Relaxed structures: Fm-3m Ni(111) on R-3m B(10-11)

4 cells of Ni(111) on 1 of B(10-11), with [1-10] along [1-210]; the film is strained by +3.6% and −0.2% in the plane and −1.9% along its normal. The learned potential PET-MAD placed the film on the substrate, for up to three pairs of terminations. DFT then relaxed up to 6 Å on each side of the interface, with the rest of the substrate held and the rest of the film rigid, and the same atoms of each slab alone.

The interface (B48Ni24), relaxed in r2SCAN+rVV10:
72
Lattice="4.896 0 0 -2.448 4.4025 0 0 0 40.32" pbc="T T F"
B 2.449 1.077 7.148
B 2.45 2.673 7.196
B -0.899 1.881 7.585
B 0.896 1.88 7.584
B 1.558 0.407 8.443
B 3.336 0.406 8.444
B -1.572 3.313 8.511
B 1.574 3.313 8.509
B -1.005 1.838 9.376
B 1.007 1.838 9.375
B 2.448 0.91 9.86
B 2.448 2.693 9.946
B 0.001 2.365 10.982
B 0 4.169 11.075
B -1.443 3.222 11.559
B 1.443 3.222 11.559
B -0.871 1.752 12.405
B 0.871 1.752 12.405
B 1.577 0.247 12.485
B 3.319 0.247 12.485
B -1.443 3.18 13.332
B 1.443 3.18 13.332
B 0 2.237 13.834
B 0 4.024 13.926
B 2.448 3.739 14.981
B 0 1.123 15.072
B 1.443 0.18 15.574
B 3.453 0.18 15.574
B -1.577 3.114 16.421
B 1.577 3.114 16.421
B -0.871 1.608 16.501
B 0.871 1.608 16.501
B 1.443 0.139 17.348
B 3.453 0.139 17.348
B 2.448 3.599 17.835
B 0 0.979 17.938
B 2.447 0.676 18.967
B 2.448 2.476 19.051
B 1.012 1.528 19.539
B 3.878 1.527 19.55
B 1.583 0.063 20.405
B 3.307 0.065 20.41
B -1.578 2.961 20.462
B 1.572 2.963 20.458
B 0.922 1.501 21.287
B 3.967 1.502 21.307
B 2.432 0.585 21.866
B 2.437 2.409 21.903
Ni 1.143 1.468 23.383
Ni 3.622 1.468 23.4
Ni -0.074 3.683 23.448
Ni 2.376 3.659 23.468
Ni 1.16 0.029 25.406
Ni 3.588 0.029 25.407
Ni -0.068 2.201 25.402
Ni 2.377 2.235 25.4
Ni -0.073 0.78 27.367
Ni 2.374 0.801 27.375
Ni -1.295 2.989 27.38
Ni 1.15 2.991 27.381
Ni 1.146 1.556 29.363
Ni 3.594 1.556 29.363
Ni -0.078 3.757 29.363
Ni 2.37 3.757 29.363
Ni 1.146 0.088 31.328
Ni 3.594 0.088 31.328
Ni -0.078 2.289 31.328
Ni 2.37 2.289 31.328
Ni -0.078 0.822 33.293
Ni 2.37 0.822 33.293
Ni -1.302 3.023 33.293
Ni 1.146 3.023 33.293

The strained slab of Fm-3m Ni(111) alone (Ni24), relaxed in r2SCAN+rVV10:
24
Lattice="4.896 0 0 -2.448 4.4025 0 0 0 23.04" pbc="T T F"
Ni 1.161 1.452 6.578
Ni 3.609 1.452 6.578
Ni -0.063 3.653 6.578
Ni 2.385 3.653 6.578
Ni 1.161 0 8.534
Ni 3.609 0 8.534
Ni -0.063 2.201 8.534
Ni 2.385 2.201 8.534
Ni -0.07 0.75 10.512
Ni 2.378 0.75 10.512
Ni -1.294 2.952 10.512
Ni 1.154 2.952 10.512
Ni 1.154 1.488 12.503
Ni 3.602 1.488 12.503
Ni -0.07 3.689 12.503
Ni 2.378 3.689 12.503
Ni 1.154 0.02 14.468
Ni 3.602 0.02 14.468
Ni -0.07 2.222 14.468
Ni 2.378 2.222 14.468
Ni -0.07 0.754 16.433
Ni 2.378 0.754 16.433
Ni -1.294 2.955 16.433
Ni 1.154 2.955 16.433
